Relaxed structures: Fm-3m Pb(100) on Fm-3m NiSi2(110)

10 cells of Pb(100) on 6 of NiSi2(110), with [021] along [001]; the film is strained by +2.7% and −3.1% in the plane and +0.5% along its normal. The learned potential PET-MAD placed the film on the substrate, for up to three pairs of terminations. DFT then relaxed up to 6 Å on each side of the interface, with the rest of the substrate held and the rest of the film rigid, and the same atoms of each slab alone.

The interface (Ni42Pb50Si84), relaxed in r2SCAN+rVV10:
176
Lattice="0 10.7491 0 -11.4011 0 0 0 0 38.4" pbc="T T F"
Si -9.497 1.429 7.224
Si -5.696 1.429 7.224
Si -1.896 1.429 7.224
Si -9.496 3.952 7.221
Si -5.696 3.952 7.221
Si -1.895 3.952 7.221
Si -9.497 6.804 7.224
Si -5.696 6.804 7.224
Si -1.896 6.804 7.224
Si -9.496 9.327 7.221
Si -5.696 9.327 7.221
Si -1.895 9.327 7.221
Ni -11.398 0.004 7.333
Ni -7.597 0.004 7.333
Ni -3.797 0.004 7.333
Ni -11.398 5.379 7.333
Ni -7.597 5.379 7.333
Ni -3.797 5.379 7.333
Si -11.399 1.353 9.12
Si -7.598 1.353 9.12
Si -3.798 1.353 9.12
Si -11.4 4.027 9.119
Si -7.599 4.027 9.119
Si -3.799 4.027 9.119
Si -11.399 6.728 9.12
Si -7.598 6.728 9.12
Si -3.798 6.728 9.12
Si -11.4 9.401 9.119
Si -7.599 9.401 9.119
Si -3.799 9.401 9.119
Ni -9.499 2.69 9.272
Ni -5.699 2.69 9.272
Ni -1.899 2.69 9.272
Ni -9.499 8.064 9.272
Ni -5.699 8.064 9.272
Ni -1.899 8.064 9.272
Ni -7.601 0.001 11.064
Ni -3.801 0.001 11.064
Ni 0 0.001 11.064
Si -9.5 1.33 11.07
Si -5.7 1.33 11.07
Si -1.899 1.33 11.07
Si -9.501 4.046 11.072
Si -5.701 4.046 11.072
Si -1.9 4.046 11.072
Ni -7.601 5.376 11.064
Ni -3.801 5.376 11.064
Ni 0 5.376 11.064
Si -9.5 6.704 11.07
Si -5.7 6.704 11.07
Si -1.899 6.704 11.07
Si -9.501 9.421 11.072
Si -5.701 9.421 11.072
Si -1.9 9.421 11.072
Si -7.601 1.344 12.949
Si -3.8 1.344 12.949
Si 0 1.344 12.949
Ni -9.501 2.687 12.949
Ni -5.701 2.687 12.949
Ni -1.9 2.687 12.949
Si -7.601 4.031 12.949
Si -3.8 4.031 12.949
Si 0 4.031 12.949
Si -7.601 6.718 12.949
Si -3.8 6.718 12.949
Si 0 6.718 12.949
Ni -9.501 8.062 12.949
Ni -5.701 8.062 12.949
Ni -1.9 8.062 12.949
Si -7.601 9.405 12.949
Si -3.8 9.405 12.949
Si 0 9.405 12.949
Ni -11.397 0.006 14.837
Ni -7.593 0.003 14.835
Ni -3.803 0.006 14.825
Si -1.9 1.343 14.847
Si -1.899 4.031 14.847
Ni -11.398 5.368 14.825
Ni -7.608 5.371 14.835
Ni -3.804 5.369 14.837
Si -1.9 6.711 14.85
Si -1.899 9.413 14.85
Si -9.495 1.35 14.861
Si -5.699 1.356 14.862
Si -9.502 4.018 14.862
Si -5.705 4.024 14.861
Si -9.505 6.718 14.858
Si -5.702 6.71 14.856
Si -9.499 9.413 14.857
Si -5.696 9.406 14.857
Ni -9.498 2.676 16.733
Ni -5.701 2.698 16.732
Ni -1.899 2.687 16.693
Ni -9.507 8.071 16.71
Ni -5.693 8.053 16.709
Ni -1.899 8.062 16.688
Si -7.601 1.333 16.802
Si -3.813 1.339 16.772
Si -0.01 1.328 16.796
Si -11.386 4.035 16.772
Si -7.598 4.042 16.802
Si -3.788 4.047 16.796
Si -11.394 6.721 16.753
Si -7.604 6.73 16.755
Si -3.788 6.717 16.771
Si -7.595 9.395 16.757
Si -3.805 9.402 16.754
Si -0.01 9.408 16.771
Si -1.952 1.363 18.649
Si -1.847 4.011 18.65
Ni -11.378 5.395 18.568
Ni -7.575 5.429 18.577
Ni -3.755 5.411 18.609
Ni -7.622 10.697 18.579
Ni -3.821 10.729 18.569
Ni -0.043 10.713 18.609
Si -9.52 1.3 18.674
Si -5.728 1.34 18.696
Si -9.471 4.037 18.694
Si -5.678 4.076 18.671
Si -9.486 6.753 18.719
Si -5.679 6.765 18.721
Si -1.842 6.762 18.681
Si -9.518 9.36 18.721
Si -5.712 9.37 18.719
Si -1.955 9.36 18.684
Pb -3.74 7.262 20.902
Pb -0.048 8.886 20.912
Pb -9.231 2.508 21.231
Pb -5.962 2.889 21.233
Pb -7.462 6.433 21.184
Pb -7.74 9.706 21.19
Pb -0.889 1.248 21.267
Pb -2.902 4.149 21.27
Pb -10.869 5.454 21.277
Pb -4.321 10.704 21.279
Pb -4.863 5.421 23.83
Pb -1.429 6.45 23.833
Pb -2.352 9.703 23.831
Pb -10.32 10.733 23.828
Pb -7.034 1.041 23.929
Pb -3.555 2.134 23.94
Pb -0.229 3.269 23.938
Pb -8.15 4.361 23.929
Pb -9.424 7.53 23.879
Pb -5.754 8.626 23.873
Pb -4.742 0.015 26.274
Pb -1.321 1.09 26.274
Pb -9.302 2.165 26.274
Pb -5.882 3.24 26.274
Pb -2.462 4.315 26.274
Pb -10.442 5.389 26.274
Pb -7.022 6.464 26.274
Pb -3.602 7.539 26.274
Pb -0.181 8.614 26.274
Pb -8.162 9.689 26.274
Pb -10.445 0.013 28.847
Pb -7.024 1.087 28.847
Pb -3.604 2.162 28.847
Pb -0.184 3.237 28.847
Pb -8.164 4.312 28.847
Pb -4.744 5.387 28.847
Pb -1.324 6.462 28.847
Pb -9.305 7.537 28.847
Pb -5.884 8.612 28.847
Pb -2.464 9.687 28.847
Pb -4.743 0.015 31.228
Pb -1.323 1.09 31.228
Pb -9.303 2.165 31.228
Pb -5.883 3.24 31.228
Pb -2.463 4.315 31.228
Pb -10.444 5.39 31.228
Pb -7.023 6.465 31.228
Pb -3.603 7.54 31.228
Pb -0.183 8.614 31.228
Pb -8.163 9.689 31.228

The strained slab of Fm-3m Pb(100) alone (Pb50), relaxed in r2SCAN+rVV10:
50
Lattice="0 10.7491 0 -11.4011 0 0 0 0 23.04" pbc="T T F"
Pb -4.735 0.022 6.61
Pb -1.315 1.097 6.61
Pb -9.296 2.171 6.61
Pb -5.875 3.247 6.61
Pb -2.455 4.321 6.61
Pb -10.436 5.396 6.61
Pb -7.015 6.471 6.61
Pb -3.595 7.546 6.61
Pb -0.175 8.621 6.61
Pb -8.155 9.696 6.61
Pb -10.436 0.021 8.948
Pb -7.016 1.096 8.948
Pb -3.595 2.171 8.948
Pb -0.175 3.246 8.948
Pb -8.156 4.321 8.948
Pb -4.736 5.395 8.948
Pb -1.315 6.47 8.948
Pb -9.296 7.545 8.948
Pb -5.876 8.62 8.948
Pb -2.455 9.695 8.948
Pb -4.734 0.021 11.513
Pb -1.314 1.096 11.513
Pb -9.295 2.171 11.513
Pb -5.874 3.246 11.513
Pb -2.454 4.321 11.513
Pb -10.435 5.395 11.513
Pb -7.014 6.47 11.513
Pb -3.594 7.545 11.513
Pb -0.174 8.62 11.513
Pb -8.155 9.695 11.513
Pb -10.437 0.018 14.086
Pb -7.016 1.093 14.086
Pb -3.596 2.168 14.086
Pb -0.176 3.243 14.086
Pb -8.157 4.318 14.086
Pb -4.736 5.393 14.086
Pb -1.316 6.468 14.086
Pb -9.297 7.543 14.086
Pb -5.876 8.618 14.086
Pb -2.456 9.693 14.086
Pb -4.735 0.021 16.467
Pb -1.315 1.096 16.467
Pb -9.296 2.171 16.467
Pb -5.875 3.246 16.467
Pb -2.455 4.321 16.467
Pb -10.436 5.396 16.467
Pb -7.016 6.471 16.467
Pb -3.595 7.545 16.467
Pb -0.175 8.62 16.467
Pb -8.156 9.695 16.467
